Relaxed point defects in Ru3SeS5 (P21)

Each is one defect in a periodic cell, named by the atoms that it adds and removes. Nearby atoms may have rearranged, and its site needn't be the most stable one. Unless it was free, the lattice is the bulk crystal's, which may come from another functional.

Se in place of one Ru atom (Ru47S80Se17, charge +3, atomic moments summing to 0.9 μB), loosely relaxed in r2SCAN:
144
Lattice="0 -11.3836 0 11.3822 -5.6918 0.011 -0.0132 0 17.0759" pbc="T T T"
Se 7.873 -14.872 0.787
S 6.34 -12.015 0.791
Se 2.183 -9.165 0.804
Se 7.874 -9.178 0.789
S 0.643 -6.322 0.774
S 6.335 -6.323 0.783
Se 2.177 -3.489 0.788
S 0.638 -0.632 0.783
Ru 5.653 -14.163 1.454
Ru 11.337 -14.159 1.456
Ru 2.799 -11.407 1.501
Ru 8.486 -11.408 1.505
Ru 5.653 -8.47 1.456
Ru 11.339 -8.469 1.455
Ru 2.795 -5.715 1.498
Ru 8.486 -5.715 1.501
Se 10.708 -16.397 2.141
Se 5.02 -10.706 2.138
Se 10.71 -10.708 2.138
Se 5.02 -5.017 2.136
S 3.486 -2.17 2.147
S 9.172 -13.552 2.154
S 3.491 -7.855 2.154
S 9.174 -7.861 2.154
S 6.322 -13.587 3.681
S 2.192 -10.757 3.699
S 7.886 -10.759 3.706
S 0.631 -7.894 3.671
S 6.325 -7.895 3.682
S 2.191 -5.067 3.699
S 7.885 -5.067 3.703
S 0.632 -2.204 3.671
Ru 8.53 -14.239 4.319
Ru 2.839 -8.545 4.317
Ru 8.53 -8.547 4.32
Ru 2.84 -2.858 4.311
Ru 5.701 -11.398 4.36
Ru 0.006 -5.708 4.35
Ru 5.702 -5.707 4.359
Ru 0.009 -0.017 4.351
S 10.738 -14.871 4.95
S 3.482 -12.033 4.948
S 5.048 -9.178 4.949
S 10.736 -9.181 4.949
S 5.049 -3.489 4.949
S 9.17 -12.033 4.959
S 3.482 -6.339 4.95
S 9.171 -6.342 4.955
S 7.893 -14.88 6.502
S 6.331 -12.04 6.521
S 2.196 -9.187 6.498
S 7.891 -9.187 6.504
S 0.637 -6.343 6.513
S 6.33 -6.344 6.523
S 2.196 -3.502 6.492
S 0.639 -0.655 6.512
Ru 2.837 -11.398 7.127
Ru 8.531 -11.399 7.142
Ru -0.005 -8.542 7.123
Ru 5.689 -8.546 7.136
Ru 2.84 -5.708 7.134
Ru 8.532 -5.706 7.137
Ru -0.004 -2.855 7.122
Ru 5.692 -2.859 7.134
S 10.737 -16.451 7.746
S 5.058 -10.759 7.743
S 3.481 -7.911 7.742
S 3.479 -2.239 7.726
S 9.168 -13.605 7.755
S 10.74 -10.762 7.757
S 9.168 -7.916 7.753
S 5.051 -5.072 7.755
S 6.333 -13.612 9.308
S 2.194 -10.756 9.304
S 7.902 -10.759 9.318
S 0.629 -7.91 9.297
S 6.33 -7.914 9.31
S 2.199 -5.077 9.309
S 7.892 -5.067 9.312
S 0.627 -2.24 9.294
Ru 8.53 -14.243 9.944
Ru 5.679 -11.395 9.944
Ru 8.527 -8.551 9.945
Ru 2.839 -8.546 9.946
Ru 11.37 -5.707 9.948
Ru 2.845 -2.862 9.938
Ru 11.37 -11.394 9.951
Ru 5.685 -5.703 9.95
S 3.53 -12.1 10.408
S 10.722 -14.876 10.546
S 5.047 -9.186 10.55
S 9.165 -12.034 10.576
S 10.723 -9.198 10.555
S 3.481 -6.329 10.565
S 9.14 -6.336 10.563
S 5.054 -3.51 10.55
S 7.898 -14.879 12.123
S 6.333 -12.033 12.125
S 7.897 -9.181 12.123
S 2.131 -9.011 12.065
S 0.616 -6.307 12.127
S 6.33 -6.327 12.13
S 2.19 -3.504 12.113
S 0.458 -0.696 12.054
Ru 11.363 -14.243 12.729
Ru 5.676 -8.56 12.73
Ru 11.356 -8.542 12.73
Ru 5.674 -2.861 12.732
Se 2.84 -11.395 12.773
Ru 8.539 -11.4 12.771
Ru 2.84 -5.702 12.765
Ru 8.524 -5.694 12.77
S 10.729 -16.424 13.424
S 9.173 -13.602 13.398
S 10.733 -10.745 13.421
S 3.498 -7.898 13.392
S 9.172 -7.917 13.397
S 5.065 -5.075 13.412
S 3.557 -2.401 13.442
S 5.218 -10.68 13.492
S 7.893 -5.017 14.95
Se 6.365 -13.56 14.974
S 7.915 -10.715 14.961
Se 0.652 -7.853 14.96
Se 6.365 -7.855 14.965
S 2.191 -5.031 14.95
Se 0.657 -2.178 14.959
S 2.142 -10.646 15.108
Ru 8.583 -14.256 15.595
Ru 0.028 -11.317 15.638
Ru 5.721 -11.309 15.636
Ru 2.886 -8.564 15.583
Ru 8.584 -8.567 15.594
Ru 0.022 -5.621 15.629
Ru 5.722 -5.622 15.637
Ru 2.89 -2.879 15.578
S 10.718 -14.861 16.336
Se 3.51 -12.037 16.327
Se 9.191 -12.03 16.329
S 5.04 -9.153 16.337
S 10.72 -9.173 16.334
Se 3.5 -6.326 16.322
Se 9.179 -6.338 16.323
S 5.036 -3.482 16.334

S in place of one Ru atom (Ru47S81Se16, charge +2), loosely relaxed in r2SCAN:
144
Lattice="0 -11.3836 0 11.3822 -5.6918 0.011 -0.0132 0 17.0759" pbc="T T T"
S 0.526 -6.354 0.673
Se 2.143 -3.395 0.731
Se 7.872 -14.87 0.772
S 6.348 -12.016 0.762
Se 2.175 -9.172 0.769
Se 7.881 -9.182 0.769
S 6.328 -6.34 0.763
S 0.635 -0.613 0.763
Ru 11.333 -14.154 1.447
Ru 5.648 -14.166 1.454
Ru 2.794 -11.412 1.494
Ru 8.488 -11.404 1.497
Ru 5.657 -8.477 1.452
Ru 11.34 -8.468 1.453
S 2.805 -5.71 1.486
Ru 8.481 -5.717 1.499
Se 10.702 -16.4 2.142
Se 5.033 -10.733 2.129
Se 10.725 -10.703 2.136
S 9.168 -13.555 2.15
S 3.545 -7.988 2.191
S 9.168 -7.862 2.154
Se 5.108 -4.99 2.178
S 3.483 -2.176 2.155
S 6.328 -13.583 3.683
S 2.19 -10.761 3.703
S 7.89 -10.759 3.703
S 0.635 -7.89 3.667
S 6.332 -7.903 3.689
S 7.897 -5.068 3.712
S 0.623 -2.192 3.679
S 2.162 -5 3.858
Ru 8.533 -14.239 4.321
Ru 2.844 -8.55 4.316
Ru 8.532 -8.548 4.323
Ru 2.836 -2.846 4.332
Ru 5.702 -11.399 4.361
Ru 0.021 -5.7 4.36
Ru 5.697 -5.705 4.367
Ru 0.005 -0.011 4.355
S 10.737 -14.867 4.962
S 3.484 -12.017 4.964
S 9.169 -12.033 4.965
S 5.053 -9.184 4.965
S 10.735 -9.172 4.968
S 3.489 -6.341 4.969
S 9.17 -6.339 4.969
S 5.051 -3.475 4.97
S 7.893 -14.874 6.515
S 6.33 -12.031 6.534
S 2.196 -9.184 6.513
S 7.893 -9.185 6.514
S 0.632 -6.343 6.537
S 6.331 -6.341 6.541
S 2.203 -3.478 6.537
S 0.637 -0.646 6.528
Ru 2.842 -11.391 7.141
Ru 8.533 -11.394 7.144
Ru -0.005 -8.545 7.129
Ru 5.69 -8.544 7.138
Ru 8.531 -5.704 7.145
Ru -0.004 -2.848 7.133
Ru 5.69 -2.85 7.14
Ru 2.845 -5.705 7.151
S 10.739 -16.45 7.771
S 9.17 -13.602 7.766
S 5.05 -10.756 7.767
S 10.739 -10.755 7.771
S 3.482 -7.912 7.763
S 9.169 -7.91 7.767
S 5.05 -5.063 7.772
S 3.484 -2.211 7.769
S 6.325 -13.601 9.326
S 2.2 -10.756 9.325
S 7.893 -10.756 9.327
S 0.63 -7.911 9.316
S 6.324 -7.911 9.325
S 2.201 -5.064 9.328
S 7.892 -5.064 9.329
S 0.632 -2.217 9.319
Ru 8.528 -14.24 9.947
Ru 2.835 -8.549 9.942
Ru 8.528 -8.548 9.948
Ru 2.838 -2.855 9.947
Ru 5.681 -11.389 9.951
Ru 11.372 -11.389 9.953
Ru 5.681 -5.697 9.953
Ru 11.37 -5.697 9.956
S 10.726 -14.879 10.559
S 3.475 -12.029 10.575
S 9.165 -12.03 10.577
S 5.036 -9.188 10.555
S 10.727 -9.187 10.56
S 3.475 -6.338 10.572
S 9.164 -6.338 10.579
S 5.037 -3.495 10.558
S 7.885 -14.877 12.125
S 6.318 -12.022 12.131
S 2.189 -9.19 12.116
S 7.884 -9.184 12.124
S 0.627 -6.335 12.118
S 6.32 -6.332 12.13
S 2.191 -3.493 12.12
S 0.627 -0.64 12.124
Ru 11.357 -14.246 12.728
Ru 5.668 -8.551 12.722
Ru 11.359 -8.551 12.727
Ru 5.669 -2.859 12.726
Ru 2.837 -11.392 12.764
Ru 8.528 -11.39 12.764
Ru 2.835 -5.7 12.76
Ru 8.528 -5.701 12.77
S 10.739 -16.434 13.406
S 9.176 -13.604 13.381
S 5.05 -10.741 13.401
S 10.736 -10.74 13.391
S 3.485 -7.925 13.362
S 9.178 -7.911 13.381
S 5.055 -5.045 13.395
S 3.489 -2.216 13.375
Se 6.356 -13.556 14.947
S 2.192 -10.719 14.932
S 7.885 -10.709 14.932
Se 0.656 -7.875 14.933
Se 6.36 -7.87 14.943
S 2.178 -5.014 14.92
S 7.891 -5.019 14.936
Se 0.66 -2.169 14.937
Ru 8.575 -14.258 15.586
Ru 0.023 -11.319 15.626
Ru 5.718 -11.321 15.63
Ru 2.887 -8.573 15.583
Ru 8.578 -8.564 15.585
Ru 0.014 -5.63 15.611
Ru 5.714 -5.63 15.628
Ru 2.885 -2.877 15.58
Se 3.526 -6.373 16.179
S 10.717 -14.871 16.313
Se 3.498 -12.023 16.299
Se 9.167 -12.025 16.296
S 5.042 -9.181 16.31
S 10.716 -9.168 16.306
Se 9.182 -6.337 16.307
S 5.037 -3.479 16.309

S in place of one Ru atom (Ru47S81Se16, charge +4), loosely relaxed in r2SCAN:
144
Lattice="0 -11.3836 0 11.3822 -5.6918 0.011 -0.0132 0 17.0759" pbc="T T T"
S 0.496 -6.377 0.665
Se 2.134 -3.386 0.718
Se 7.878 -14.867 0.766
S 6.353 -12.017 0.77
Se 2.18 -9.182 0.768
Se 7.876 -9.18 0.772
S 6.344 -6.328 0.752
S 0.634 -0.614 0.762
Ru 5.636 -14.177 1.445
Ru 11.348 -14.14 1.449
Ru 5.639 -8.459 1.449
Ru 2.792 -11.419 1.493
Ru 8.483 -11.403 1.502
Ru 11.342 -8.48 1.46
S 2.802 -5.699 1.487
Ru 8.477 -5.718 1.497
Se 10.698 -16.4 2.134
Se 5.028 -10.737 2.129
Se 10.71 -10.704 2.148
S 3.48 -2.174 2.148
S 9.163 -13.555 2.157
S 3.548 -8.007 2.21
S 9.164 -7.862 2.155
Se 5.129 -4.98 2.184
S 6.322 -13.582 3.692
S 2.184 -10.766 3.706
S 7.885 -10.757 3.709
S 0.624 -7.893 3.678
S 6.327 -7.9 3.696
S 7.899 -5.066 3.716
S 0.613 -2.191 3.681
S 2.146 -4.996 3.858
Ru 8.53 -14.237 4.323
Ru 2.837 -8.541 4.311
Ru 8.529 -8.545 4.325
Ru 2.833 -2.853 4.314
Ru 5.695 -11.396 4.359
Ru 0.016 -5.701 4.356
Ru 5.676 -5.708 4.357
Ru -0.001 -0.008 4.353
S 10.731 -14.866 4.966
S 3.477 -12.015 4.968
S 9.161 -12.03 4.97
S 5.051 -9.181 4.968
S 10.728 -9.168 4.972
S 3.475 -6.339 4.975
S 9.166 -6.337 4.972
S 5.044 -3.468 4.974
S 7.892 -14.87 6.519
S 6.327 -12.027 6.538
S 2.196 -9.189 6.521
S 7.891 -9.181 6.518
S 0.626 -6.341 6.543
S 6.332 -6.331 6.542
S 2.199 -3.474 6.537
S 0.632 -0.647 6.528
Ru 2.839 -11.39 7.14
Ru 8.531 -11.392 7.144
Ru -0.005 -8.544 7.127
Ru 5.685 -8.54 7.134
Ru 11.375 -8.54 7.143
Ru 2.842 -5.702 7.146
Ru 8.528 -5.702 7.145
Ru 5.686 -2.846 7.14
S 10.738 -16.448 7.77
S 9.168 -13.601 7.768
S 5.049 -10.751 7.769
S 10.735 -10.755 7.775
S 3.479 -7.91 7.763
S 9.168 -7.909 7.768
S 5.047 -5.058 7.77
S 3.481 -2.211 7.768
S 6.325 -13.602 9.328
S 2.199 -10.757 9.328
S 7.893 -10.756 9.33
S 0.631 -7.911 9.319
S 6.324 -7.91 9.325
S 2.201 -5.063 9.329
S 7.893 -5.064 9.332
S 0.63 -2.218 9.32
Ru 8.529 -14.24 9.947
Ru 2.837 -8.551 9.941
Ru 8.528 -8.549 9.948
Ru -0.009 -5.696 9.945
Ru 5.681 -5.697 9.95
Ru 2.837 -2.855 9.945
Ru 5.681 -11.389 9.95
Ru 11.371 -5.697 9.955
S 10.727 -14.88 10.557
S 3.476 -12.029 10.57
S 9.165 -12.03 10.575
S 5.038 -9.187 10.553
S 10.727 -9.187 10.56
S 3.477 -6.339 10.567
S 9.164 -6.339 10.576
S 5.038 -3.494 10.554
S 7.888 -14.877 12.122
S 6.32 -12.022 12.129
S 2.193 -9.192 12.115
S 7.886 -9.184 12.123
S 0.63 -6.34 12.121
S 6.324 -6.332 12.127
S 2.193 -3.494 12.118
S 0.629 -0.644 12.119
Ru 11.363 -14.247 12.727
Ru 5.67 -8.551 12.723
Ru 11.362 -8.555 12.733
Ru 5.671 -2.859 12.728
Ru 2.84 -11.396 12.764
Ru 8.532 -11.39 12.766
Ru 2.839 -5.702 12.761
Ru 8.533 -5.703 12.77
S 10.744 -16.438 13.401
S 9.179 -13.608 13.375
S 10.733 -10.75 13.392
S 5.055 -10.741 13.4
S 3.488 -7.929 13.359
S 9.182 -7.912 13.38
S 5.066 -5.047 13.392
S 3.49 -2.211 13.368
Se 6.365 -13.554 14.941
S 2.2 -10.723 14.924
S 7.891 -10.709 14.927
Se 0.665 -7.883 14.929
Se 6.364 -7.87 14.939
S 2.203 -5.018 14.908
S 7.9 -5.023 14.929
Se 0.664 -2.172 14.935
Ru 8.58 -14.258 15.586
Ru 0.032 -11.319 15.628
Ru 5.725 -11.323 15.634
Ru 2.888 -8.572 15.592
Ru 8.578 -8.567 15.585
Ru 0.048 -5.63 15.639
Ru 5.724 -5.622 15.635
Ru 2.896 -2.888 15.583
Se 3.541 -6.381 16.179
S 10.724 -14.873 16.305
Se 3.504 -12.025 16.296
Se 9.166 -12.024 16.295
S 5.049 -9.183 16.307
S 10.719 -9.168 16.303
Se 9.188 -6.338 16.303
S 5.046 -3.476 16.303

S in place of one Ru atom (Ru47S81Se16, charge +3, atomic moments summing to 0.9 μB), loosely relaxed in r2SCAN:
144
Lattice="0 -11.3836 0 11.3822 -5.6918 0.011 -0.0132 0 17.0759" pbc="T T T"
S 0.501 -6.371 0.669
Se 2.143 -3.394 0.725
Se 7.876 -14.871 0.768
S 6.351 -12.016 0.765
Se 2.181 -9.175 0.767
Se 7.878 -9.18 0.771
S 6.333 -6.339 0.754
S 0.636 -0.614 0.764
Ru 5.642 -14.172 1.448
Ru 11.342 -14.15 1.449
Ru 5.646 -8.474 1.448
Ru 2.794 -11.413 1.493
Ru 8.486 -11.403 1.5
Ru 11.346 -8.474 1.461
S 2.806 -5.705 1.489
Ru 8.475 -5.722 1.498
Se 10.698 -16.403 2.139
Se 5.03 -10.735 2.128
Se 10.717 -10.702 2.146
S 9.165 -13.555 2.154
S 3.545 -7.993 2.201
S 9.169 -7.865 2.155
Se 5.122 -4.982 2.177
S 3.48 -2.174 2.152
S 6.324 -13.583 3.689
S 2.188 -10.762 3.703
S 7.886 -10.758 3.707
S 0.631 -7.888 3.674
S 6.33 -7.904 3.688
S 7.898 -5.066 3.714
S 0.619 -2.191 3.684
S 2.155 -4.997 3.858
Ru 8.531 -14.237 4.323
Ru 2.84 -8.547 4.317
Ru 8.53 -8.546 4.325
Ru 2.836 -2.849 4.324
Ru 5.696 -11.399 4.358
Ru 0.019 -5.698 4.363
Ru 5.682 -5.709 4.354
Ru 0.004 -0.007 4.356
S 10.735 -14.864 4.965
S 3.48 -12.016 4.964
S 9.165 -12.03 4.967
S 5.053 -9.183 4.963
S 10.731 -9.168 4.973
S 3.478 -6.34 4.971
S 9.169 -6.338 4.969
S 5.047 -3.474 4.971
S 7.89 -14.872 6.517
S 6.328 -12.028 6.534
S 2.193 -9.185 6.517
S 7.89 -9.183 6.517
S 0.629 -6.342 6.543
S 6.33 -6.335 6.537
S 2.202 -3.476 6.536
S 0.632 -0.647 6.531
Ru 11.374 -14.236 7.142
Ru 2.84 -11.389 7.137
Ru 8.531 -11.393 7.144
Ru 5.683 -8.54 7.131
Ru 2.843 -5.703 7.149
Ru 8.528 -5.703 7.143
Ru -0.002 -2.851 7.137
Ru 5.684 -2.845 7.137
S 10.736 -16.449 7.773
S 9.167 -13.602 7.768
S 5.049 -10.752 7.766
S 10.736 -10.756 7.776
S 3.478 -7.911 7.764
S 9.169 -7.911 7.766
S 5.049 -5.059 7.768
S 3.48 -2.21 7.769
S 6.325 -13.601 9.325
S 2.201 -10.756 9.324
S 7.892 -10.757 9.329
S 0.63 -7.912 9.319
S 6.324 -7.91 9.321
S 2.202 -5.063 9.328
S 7.892 -5.064 9.33
S 0.63 -2.217 9.323
Ru 8.527 -14.24 9.948
Ru 5.679 -11.389 9.947
Ru 2.836 -8.551 9.942
Ru 8.528 -8.549 9.947
Ru -0.007 -5.696 9.947
Ru 5.68 -5.698 9.949
Ru 2.838 -2.855 9.947
Ru 11.373 -5.696 9.958
S 10.726 -14.879 10.56
S 3.475 -12.028 10.573
S 9.166 -12.03 10.575
S 5.038 -9.187 10.551
S 10.726 -9.187 10.561
S 3.475 -6.339 10.569
S 9.165 -6.338 10.577
S 5.039 -3.494 10.554
S 7.887 -14.877 12.125
S 6.32 -12.02 12.127
S 2.193 -9.191 12.116
S 7.886 -9.184 12.124
S 0.628 -6.339 12.122
S 6.322 -6.331 12.127
S 2.194 -3.493 12.119
S 0.626 -0.642 12.124
Ru 11.363 -14.249 12.73
Ru 5.669 -8.551 12.72
Ru 11.363 -8.555 12.732
Ru 5.672 -2.856 12.723
Ru 2.838 -11.395 12.766
Ru 8.531 -11.391 12.766
Ru 2.837 -5.7 12.76
Ru 8.531 -5.702 12.769
S 10.741 -16.437 13.408
S 9.18 -13.606 13.379
S 5.053 -10.741 13.398
S 10.735 -10.746 13.393
S 3.488 -7.925 13.359
S 9.182 -7.912 13.381
S 5.062 -5.044 13.39
S 3.492 -2.215 13.372
Se 6.359 -13.557 14.943
S 2.198 -10.721 14.929
S 7.889 -10.709 14.929
Se 0.663 -7.877 14.932
Se 6.364 -7.872 14.939
S 2.193 -5.015 14.914
S 7.895 -5.022 14.933
Se 0.66 -2.169 14.938
Ru 8.576 -14.259 15.586
Ru 0.032 -11.316 15.632
Ru 5.722 -11.322 15.63
Ru 2.888 -8.572 15.585
Ru 8.58 -8.566 15.585
Ru 0.032 -5.628 15.63
Ru 5.718 -5.63 15.629
Ru 2.887 -2.88 15.58
Se 3.534 -6.378 16.18
S 10.72 -14.869 16.307
Se 3.503 -12.025 16.299
Se 9.164 -12.025 16.296
S 5.045 -9.182 16.306
S 10.718 -9.165 16.309
Se 9.187 -6.337 16.305
S 5.038 -3.48 16.304

One Ru vacancy (Ru95S160Se32, charge -2), relaxed in r2SCAN:
287
Lattice="11.3822 -11.3836 0.011 11.3822 11.3836 0.011 -0.0132 0 17.0759" pbc="T T T"
S 12.025 -6.318 0.738
Se 13.592 -9.14 0.806
S 6.342 -6.328 0.772
Se 13.569 -3.559 0.809
Se 7.876 -3.491 0.781
Se 19.246 -3.496 0.793
S 0.649 -0.628 0.766
S 6.338 -0.637 0.771
S 12.03 -0.644 0.777
S 17.716 -0.644 0.782
Se 7.871 2.202 0.775
Se 13.562 2.196 0.785
Se 19.252 2.2 0.79
S 6.299 5.077 0.799
S 12.027 5.056 0.777
Se 13.562 7.893 0.785
Ru 11.355 -2.775 1.449
Ru 11.332 -8.464 1.456
Ru 8.485 -5.719 1.498
Ru 5.652 -2.782 1.45
Ru 17.041 -2.793 1.464
Ru 2.796 -0.027 1.495
Ru 8.487 -0.027 1.5
Ru 14.173 -0.025 1.507
Ru 19.868 -0.027 1.512
Ru 5.654 2.895 1.452
Ru 11.345 2.914 1.458
Ru 17.032 2.912 1.462
Ru 8.486 5.665 1.503
Ru 14.175 5.665 1.506
Ru 11.344 8.605 1.457
Se 10.712 -10.702 2.136
S 9.175 -7.862 2.143
Se 5.018 -5.018 2.129
Se 10.756 -5.043 2.105
Se 16.328 -5.04 2.131
S 3.482 -2.167 2.14
S 9.18 -2.176 2.148
S 14.834 -2.207 2.134
Se 5.021 0.672 2.126
Se 10.712 0.672 2.132
Se 16.398 0.668 2.138
S 9.172 3.52 2.145
Se 10.703 6.368 2.134
S 14.88 -7.862 2.151
S 20.554 -2.173 2.157
S 14.863 3.52 2.152
S 12.021 -7.885 3.672
S 7.89 -5.069 3.696
S 6.323 -2.203 3.673
S 12.018 -2.207 3.683
S 17.696 -2.205 3.68
S 2.194 0.631 3.693
S 7.882 0.626 3.699
S 13.574 0.625 3.707
S 19.265 0.624 3.71
S 6.316 3.491 3.668
S 12.011 3.49 3.681
S 17.704 3.49 3.685
S 7.871 6.318 3.698
S 13.571 6.319 3.705
S 12.012 9.183 3.68
S 13.587 -5.048 3.756
Ru 8.529 -2.858 4.319
Ru 2.835 2.819 4.309
Ru 8.528 2.835 4.319
Ru 14.22 2.839 4.326
Ru 19.91 2.836 4.33
Ru 5.705 5.686 4.346
Ru 8.528 8.527 4.32
Ru 14.22 8.527 4.325
Ru 11.395 -5.71 4.381
Ru 14.219 -2.852 4.356
Ru 5.7 -0.017 4.357
Ru 11.39 -0.015 4.365
Ru 17.081 -0.012 4.369
Ru 11.39 5.678 4.363
Ru 17.081 5.677 4.368
Ru 11.39 11.368 4.363
S 14.838 -6.308 4.947
S 5.043 2.207 4.95
S 10.743 -9.176 4.953
S 9.177 -6.345 4.956
S 5.049 -3.488 4.95
S 10.741 -3.492 4.956
S 16.431 -3.489 4.961
S 3.481 -0.65 4.954
S 9.173 -0.652 4.959
S 20.555 -0.65 4.971
S 14.866 -0.647 4.966
S 10.738 2.203 4.957
S 16.431 2.204 4.961
S 9.168 5.045 4.958
S 14.864 5.043 4.966
S 10.738 7.896 4.956
S 12.02 -6.34 6.535
S 7.894 -3.495 6.507
S 13.59 -3.486 6.525
S 6.329 -0.652 6.525
S 12.021 -0.651 6.531
S 17.711 -0.653 6.535
S 2.199 2.202 6.499
S 7.891 2.198 6.506
S 13.584 2.198 6.514
S 19.276 2.198 6.518
S 6.325 5.041 6.519
S 12.02 5.04 6.531
S 17.713 5.04 6.535
S 7.891 7.888 6.507
S 13.584 7.89 6.514
S 12.021 10.733 6.531
Ru 11.379 -8.545 7.143
Ru 8.529 -5.705 7.142
Ru 5.688 -2.854 7.135
Ru 11.381 -2.851 7.145
Ru 17.074 -2.853 7.148
Ru 2.84 -0.013 7.139
Ru 8.53 -0.013 7.143
Ru 5.688 2.839 7.134
Ru 11.38 2.839 7.141
Ru 17.071 2.839 7.146
Ru 8.531 5.679 7.144
Ru 14.222 5.68 7.149
Ru 11.38 8.53 7.141
Ru 14.223 -5.702 7.164
Ru 14.223 -0.007 7.151
Ru 19.913 -0.013 7.154
S 9.169 -7.91 7.763
S 10.739 -5.065 7.773
S 16.429 -5.067 7.776
S 3.478 -2.218 7.758
S 9.17 -2.22 7.764
S 14.861 -2.217 7.776
S 5.047 0.627 7.763
S 10.739 0.626 7.769
S 16.431 0.626 7.776
S 22.121 0.627 7.78
S 3.477 3.476 7.756
S 9.168 3.473 7.763
S 14.86 3.473 7.77
S 10.738 6.318 7.769
S 16.43 6.317 7.774
S 9.168 9.164 7.764
S 12.014 -7.912 9.326
S 7.892 -5.066 9.326
S 13.584 -5.065 9.334
S 6.322 -2.22 9.321
S 12.014 -2.221 9.329
S 17.704 -2.221 9.334
S 2.201 0.627 9.32
S 7.892 0.626 9.326
S 13.584 0.626 9.335
S 19.274 0.625 9.338
S 6.321 3.472 9.319
S 12.013 3.471 9.327
S 17.705 3.471 9.333
S 7.891 6.318 9.326
S 13.583 6.318 9.333
S 12.013 9.163 9.327
Ru 8.529 -2.859 9.948
Ru 5.682 -0.008 9.95
Ru 2.839 2.832 9.941
Ru 8.53 2.833 9.948
Ru 5.683 5.684 9.95
Ru 8.53 8.525 9.95
Ru 11.372 -5.7 9.958
Ru 14.222 -2.857 9.96
Ru 11.373 -0.007 9.958
Ru 17.065 -0.007 9.964
Ru 14.221 2.833 9.955
Ru 19.912 2.833 9.959
Ru 11.373 5.684 9.956
Ru 17.063 5.684 9.962
Ru 14.221 8.524 9.954
Ru 11.373 11.375 9.956
S 10.732 -9.189 10.566
S 9.168 -6.34 10.582
S 14.859 -6.34 10.591
S 5.041 -3.498 10.56
S 10.733 -3.498 10.568
S 16.423 -3.499 10.575
S 3.477 -0.648 10.577
S 9.168 -0.649 10.583
S 14.859 -0.649 10.593
S 20.55 -0.649 10.595
S 5.04 2.195 10.559
S 10.731 2.194 10.566
S 16.423 2.193 10.572
S 9.167 5.044 10.583
S 14.859 5.043 10.589
S 10.731 7.885 10.566
S 12.014 -6.333 12.138
S 7.89 -3.496 12.13
S 13.582 -3.499 12.141
S 0.631 -0.642 12.13
S 6.321 -0.642 12.135
S 12.014 -0.643 12.142
S 17.704 -0.645 12.148
S 2.2 2.196 12.125
S 7.89 2.196 12.13
S 13.581 2.194 12.138
S 19.272 2.195 12.142
S 6.321 5.049 12.133
S 12.013 5.05 12.141
S 17.704 5.049 12.146
S 7.889 7.886 12.133
S 13.581 7.887 12.137
Ru 11.362 -8.554 12.734
Ru 5.672 -2.862 12.729
Ru 11.363 -2.861 12.733
Ru 17.055 -2.862 12.74
Ru 5.673 2.829 12.726
Ru 11.364 2.831 12.734
Ru 17.054 2.83 12.74
Ru 11.364 8.522 12.735
Ru 8.531 -5.701 12.767
Ru 14.224 -5.704 12.769
Ru 2.841 -0.014 12.766
Ru 8.533 -0.011 12.772
Ru 14.224 -0.011 12.778
Ru 19.914 -0.011 12.784
Ru 8.535 5.682 12.772
Ru 14.223 5.681 12.778
S 10.742 -10.74 13.419
S 9.182 -7.911 13.391
S 16.43 -5.052 13.425
S 5.049 -5.049 13.412
S 10.743 -5.046 13.413
S 3.489 -2.22 13.387
S 9.183 -2.221 13.393
S 14.872 -2.226 13.405
S 5.049 0.645 13.413
S 10.743 0.643 13.418
S 16.432 0.641 13.425
S 3.489 3.47 13.386
S 9.18 3.472 13.392
S 14.872 3.47 13.398
S 10.74 6.335 13.419
S 9.18 9.163 13.394
S 7.888 -5.018 14.944
S 2.198 0.678 14.942
S 7.89 0.676 14.946
S 7.885 6.368 14.947
Se 12.046 -7.859 14.962
S 13.6 -5.047 14.971
Se 6.354 -2.17 14.958
Se 12.05 -2.177 14.967
Se 17.728 -2.178 14.977
S 13.583 0.671 14.954
S 19.27 0.673 14.958
Se 6.352 3.524 14.958
Se 12.043 3.519 14.964
Se 17.735 3.52 14.97
S 13.58 6.366 14.951
Se 12.044 9.213 14.965
Ru 11.411 -11.316 15.642
Ru 8.576 -8.563 15.59
Ru 5.716 -5.624 15.635
Ru 11.389 -5.626 15.631
Ru 17.092 -5.623 15.625
Ru 2.886 -2.873 15.586
Ru 8.577 -2.87 15.592
Ru 14.268 -2.867 15.61
Ru 5.72 0.068 15.633
Ru 11.412 0.067 15.642
Ru 17.101 0.068 15.649
Ru 2.894 2.828 15.569
Ru 8.58 2.82 15.59
Ru 14.268 2.82 15.598
Ru 11.411 5.759 15.642
Ru 8.578 8.512 15.594
S 10.729 -9.171 16.325
Se 9.188 -6.334 16.309
Se 14.866 -6.333 16.343
S 5.034 -3.481 16.317
S 10.73 -3.481 16.323
S 16.406 -3.494 16.335
Se 14.88 -0.654 16.327
Se 3.498 -0.641 16.308
Se 9.193 -0.647 16.315
Se 20.572 -0.645 16.327
S 5.033 2.216 16.314
S 10.725 2.21 16.323
S 16.415 2.208 16.329
Se 9.184 5.049 16.316
Se 14.882 5.045 16.321
S 10.723 7.903 16.323
